Relaxed surfaces of MnSn2 (I4/mcm)

Miller indices refer to the conventional cell with roughly a = 6.6 Å, c = 5.4 Å. A slab's termination, or an adsorbate's site, needn't be the most stable one. Unless it was free, the lattice is the bulk crystal's, which may come from another functional.

A (110) slab with SH added as an adsorbate (HMn16SSn32, net moment 0.4 μB), relaxed in RPBE with the first 24 atoms held:
50
Lattice="9.5794 0 0 0 11.1456 0 0 0 22.3067" pbc="T T F"
Sn 5.614 0 5.886
Sn 8.755 0 5.886
Sn 0.778 2.786 5.863
Sn 4.011 2.786 5.863
Sn 5.614 5.573 5.886
Sn 8.755 5.573 5.886
Sn 0.778 8.359 5.863
Sn 4.011 8.359 5.863
Sn 7.185 2.786 7.436
Sn 7.185 8.359 7.436
Sn 2.395 0 7.5
Sn 2.395 5.573 7.5
Mn 0 1.417 8.285
Mn 4.79 1.417 8.285
Mn 0 4.156 8.285
Mn 4.79 4.156 8.285
Mn 0 6.99 8.285
Mn 4.79 6.99 8.285
Mn 0 9.728 8.285
Mn 4.79 9.728 8.285
Sn 7.185 0 9.06
Sn 2.395 2.786 9.127
Sn 7.185 5.573 9.06
Sn 2.395 8.359 9.127
Sn 0.768 0.021 10.624
Sn 8.692 2.786 10.649
Sn 0.768 5.552 10.624
Sn 5.666 2.786 10.671
Sn 4.071 5.602 10.7
Sn 5.647 8.359 10.722
Sn 8.707 8.359 10.664
Sn 4.071 11.116 10.7
Sn 2.429 8.359 12.251
Sn 2.391 2.786 12.401
Sn 7.193 5.585 12.511
Sn 7.193 11.134 12.511
Mn 4.789 1.392 13.043
Mn 9.575 1.4 13.007
Mn 4.789 4.18 13.043
Mn 9.575 4.173 13.007
Mn 0.092 6.953 12.967
Mn 0.092 9.765 12.967
Mn 4.796 7.006 13.245
Mn 4.796 9.712 13.245
Sn 2.39 0.03 13.853
Sn 2.39 5.542 13.853
Sn 7.473 8.359 13.928
Sn 7.185 2.786 13.956
S 4.5 8.359 15.228
H 3.152 8.359 15.454

A (110) slab with NH3 added as an adsorbate (H3Mn16NSn32), relaxed in RPBE with the first 24 atoms held:
52
Lattice="9.5794 0 0 0 11.1456 0 0 0 22.3067" pbc="T T F"
Sn 5.614 0 5.886
Sn 8.755 0 5.886
Sn 0.778 2.786 5.863
Sn 4.011 2.786 5.863
Sn 5.614 5.573 5.886
Sn 8.755 5.573 5.886
Sn 0.778 8.359 5.863
Sn 4.011 8.359 5.863
Sn 7.185 2.786 7.436
Sn 7.185 8.359 7.436
Sn 2.395 0 7.5
Sn 2.395 5.573 7.5
Mn 0 1.417 8.285
Mn 4.79 1.417 8.285
Mn 0 4.156 8.285
Mn 4.79 4.156 8.285
Mn 0 6.99 8.285
Mn 4.79 6.99 8.285
Mn 0 9.728 8.285
Mn 4.79 9.728 8.285
Sn 7.185 0 9.06
Sn 2.395 2.786 9.127
Sn 7.185 5.573 9.06
Sn 2.395 8.359 9.127
Sn 5.643 8.359 10.645
Sn 8.726 8.359 10.645
Sn 0.779 0.001 10.653
Sn 4.01 0.001 10.653
Sn 5.665 2.786 10.675
Sn 8.704 2.786 10.675
Sn 0.779 5.572 10.654
Sn 4.011 5.572 10.654
Sn 7.184 0.053 12.486
Sn 2.395 2.785 12.479
Sn 7.184 5.52 12.485
Sn 2.395 8.36 12.48
Mn 0.014 1.394 13.048
Mn 4.775 1.394 13.048
Mn 0.014 4.179 13.047
Mn 4.775 4.179 13.047
Mn 0.014 6.955 13.015
Mn 4.776 6.955 13.015
Mn 0.014 9.764 13.015
Mn 4.775 9.764 13.014
Sn 7.184 8.36 13.835
Sn 7.184 2.787 14.029
Sn 2.395 5.577 13.992
Sn 2.395 11.14 13.996
N 7.181 8.354 16.529
H 7.085 7.403 16.891
H 8.048 8.743 16.905
H 6.404 8.905 16.9

A (110) slab with NH3 added as an adsorbate (H3Mn16NSn32, net moment 0.7 μB), relaxed in RPBE with the first 24 atoms held:
52
Lattice="9.5794 0 0 0 11.1456 0 0 0 22.3067" pbc="T T F"
Sn 5.614 0 5.886
Sn 8.755 0 5.886
Sn 0.778 2.786 5.863
Sn 4.011 2.786 5.863
Sn 5.614 5.573 5.886
Sn 8.755 5.573 5.886
Sn 0.778 8.359 5.863
Sn 4.011 8.359 5.863
Sn 7.185 2.786 7.436
Sn 7.185 8.359 7.436
Sn 2.395 0 7.5
Sn 2.395 5.573 7.5
Mn 0 1.417 8.285
Mn 4.79 1.417 8.285
Mn 0 4.156 8.285
Mn 4.79 4.156 8.285
Mn 0 6.99 8.285
Mn 4.79 6.99 8.285
Mn 0 9.728 8.285
Mn 4.79 9.728 8.285
Sn 7.185 0 9.06
Sn 2.395 2.786 9.127
Sn 7.185 5.573 9.06
Sn 2.395 8.359 9.127
Sn 0.732 5.575 10.646
Sn 0.788 11.137 10.631
Sn 4.023 0.008 10.653
Sn 5.659 2.808 10.717
Sn 8.706 2.779 10.655
Sn 4.057 5.551 10.694
Sn 5.66 8.357 10.661
Sn 8.693 8.376 10.652
Sn 2.437 2.769 12.442
Sn 2.372 8.431 12.406
Sn 7.203 11.115 12.422
Sn 7.162 5.547 12.541
Mn 0.073 1.371 12.976
Mn 0.02 4.157 12.993
Mn 4.748 6.993 13.023
Mn 9.532 7.003 13.001
Mn 0.004 9.775 13.043
Mn 4.779 9.758 13.02
Mn 4.82 1.363 13.054
Mn 4.801 4.162 13.405
Sn 2.295 5.674 13.809
Sn 7.352 2.662 13.936
Sn 2.412 0.013 14.002
Sn 7.152 8.366 13.957
N 4.696 4.103 15.702
H 3.923 3.504 16.005
H 5.552 3.722 16.119
H 4.536 5.029 16.108
